Relaxed structures: P4/nmm Bi2OS2(001) on Fd-3m Ge(110)

3 cells of Bi2OS2(001) on 2 of Ge(110), with [100] along [1-10]; the film is strained by +1.3% and −4.5% in the plane and +1.5% along its normal. The learned potential PET-MAD placed the film on the substrate, for up to three pairs of terminations. DFT then relaxed up to 6 Å on each side of the interface, with the rest of the substrate held and the rest of the film rigid, and the same atoms of each slab alone.

The interface (24 Bi, 44 Ge, 4 H, 12 O and 24 S atoms), relaxed in r2SCAN+rVV10:
108
Lattice="4.0008 0 0 0 11.316 0 0 0 64" pbc="T T F"
H 0.011 1.942 7.479
H 2.002 5.136 7.475
H 0.011 7.6 7.479
H 2.002 10.794 7.475
Ge 0.004 2.852 8.721
Ge 2.004 4.229 8.721
Ge 0.004 8.509 8.721
Ge 2.004 9.887 8.721
Ge 2.004 0.001 10.692
Ge 0.004 1.418 10.692
Ge 2.004 5.659 10.692
Ge 0.004 7.076 10.692
Ge 0.002 2.829 12.695
Ge 2.003 4.246 12.694
Ge 0.002 8.487 12.695
Ge 2.003 9.904 12.694
Ge 2 0 14.695
Ge 0 1.414 14.695
Ge 2 5.658 14.695
Ge 0 7.073 14.695
Ge 0 2.829 16.696
Ge 2 4.244 16.696
Ge 0 8.487 16.696
Ge 2 9.902 16.696
Ge 2 0 18.696
Ge 0 1.414 18.696
Ge 2 5.658 18.696
Ge 0 7.073 18.696
Ge 0 2.829 20.696
Ge 2 4.244 20.696
Ge 0 8.487 20.696
Ge 2 9.902 20.696
Ge 2 0 22.697
Ge 0 1.414 22.697
Ge 2 5.658 22.697
Ge 0 7.073 22.697
Ge 1.997 9.872 24.642
Ge 2.004 4.231 24.694
Ge 3.996 8.475 24.701
Ge 0.005 2.798 24.754
Ge 1.992 5.721 26.638
Ge 2.008 11.244 26.629
Ge 0.006 1.332 26.767
Ge 4 7.128 26.76
Ge 1.979 4.064 28.405
Ge 2.039 9.732 28.544
Ge 3.976 2.704 28.834
Ge 0.036 8.297 28.949
S 2.035 0.215 30.018
S 2.128 5.023 30.513
Bi 0.088 10.314 31.548
Bi 2.753 2.715 31.634
Bi 0.115 6.718 31.61
S 2.09 8.506 32.164
S 0.337 3.462 33.459
S 0.12 11.065 34
S 0.114 6.992 34.295
Bi 2.137 1.432 35.473
Bi 2.137 5.204 35.473
Bi 2.137 8.976 35.473
O 0.137 1.433 36.721
O 0.137 5.205 36.721
O 0.137 8.977 36.721
O 2.137 3.319 36.783
O 2.137 7.091 36.783
O 2.137 10.863 36.783
Bi 0.137 3.318 38.031
Bi 0.137 7.09 38.031
Bi 0.137 10.862 38.031
S 2.136 1.432 39.414
S 2.136 5.204 39.414
S 2.136 8.976 39.414
Bi 2.137 1.432 41.925
Bi 2.137 5.204 41.925
Bi 2.137 8.976 41.925
S 0.14 3.318 42.351
S 0.14 7.09 42.351
S 0.14 10.862 42.351
S 2.139 1.431 45.281
S 2.139 5.203 45.281
S 2.139 8.975 45.281
Bi 0.137 3.318 45.707
Bi 0.137 7.09 45.707
Bi 0.137 10.862 45.707
S 0.137 3.318 48.219
S 0.137 7.09 48.219
S 0.137 10.862 48.219
Bi 2.137 1.432 49.602
Bi 2.137 5.204 49.602
Bi 2.137 8.976 49.602
O 0.137 1.433 50.85
O 0.137 5.205 50.85
O 0.137 8.977 50.85
O 2.137 3.319 50.912
O 2.137 7.091 50.912
O 2.137 10.863 50.912
Bi 0.137 3.318 52.16
Bi 0.137 7.09 52.16
Bi 0.137 10.862 52.16
S 2.137 1.434 53.525
S 2.137 5.206 53.525
S 2.137 8.978 53.525
Bi 2.131 1.437 56.021
Bi 2.131 5.209 56.021
Bi 2.131 8.981 56.021
S 0.145 3.323 56.44
S 0.145 7.095 56.44
S 0.145 10.867 56.44

The strained slab of P4/nmm Bi2OS2(001) alone (24 Bi, 12 O and 24 S atoms), relaxed in r2SCAN+rVV10:
60
Lattice="4.0008 0 0 0 11.316 0 0 0 38.4" pbc="T T F"
S 2.328 1.036 6.559
S 2.328 4.809 6.559
S 2.327 8.581 6.56
Bi 0.274 2.923 6.995
Bi 0.274 6.694 6.995
Bi 0.274 10.466 6.995
S 0.279 2.92 9.486
S 0.279 6.692 9.486
S 0.279 10.465 9.486
Bi 2.281 1.033 10.858
Bi 2.281 4.805 10.858
Bi 2.281 8.577 10.858
O 0.281 1.034 12.106
O 0.281 4.806 12.106
O 0.281 8.578 12.106
O 2.281 2.92 12.168
O 2.281 6.691 12.168
O 2.281 10.463 12.168
Bi 0.282 2.919 13.416
Bi 0.282 6.691 13.416
Bi 0.282 10.463 13.416
S 2.281 1.033 14.799
S 2.281 4.805 14.799
S 2.281 8.577 14.799
Bi 2.282 1.033 17.31
Bi 2.282 4.805 17.31
Bi 2.282 8.577 17.31
S 0.284 2.919 17.736
S 0.284 6.691 17.736
S 0.284 10.463 17.736
S 2.283 1.032 20.666
S 2.283 4.804 20.666
S 2.283 8.576 20.666
Bi 0.281 2.918 21.092
Bi 0.281 6.69 21.092
Bi 0.281 10.462 21.092
S 0.281 2.919 23.604
S 0.281 6.691 23.604
S 0.281 10.463 23.604
Bi 2.281 1.033 24.987
Bi 2.281 4.805 24.987
Bi 2.281 8.577 24.987
O 0.281 1.034 26.235
O 0.281 4.806 26.235
O 0.281 8.578 26.235
O 2.281 2.92 26.297
O 2.281 6.691 26.297
O 2.281 10.463 26.297
Bi 0.282 2.919 27.545
Bi 0.282 6.691 27.545
Bi 0.282 10.463 27.545
S 2.282 1.035 28.91
S 2.282 4.807 28.91
S 2.282 8.579 28.91
Bi 2.275 1.038 31.406
Bi 2.275 4.81 31.406
Bi 2.275 8.582 31.406
S 0.289 2.924 31.825
S 0.289 6.696 31.825
S 0.289 10.468 31.825
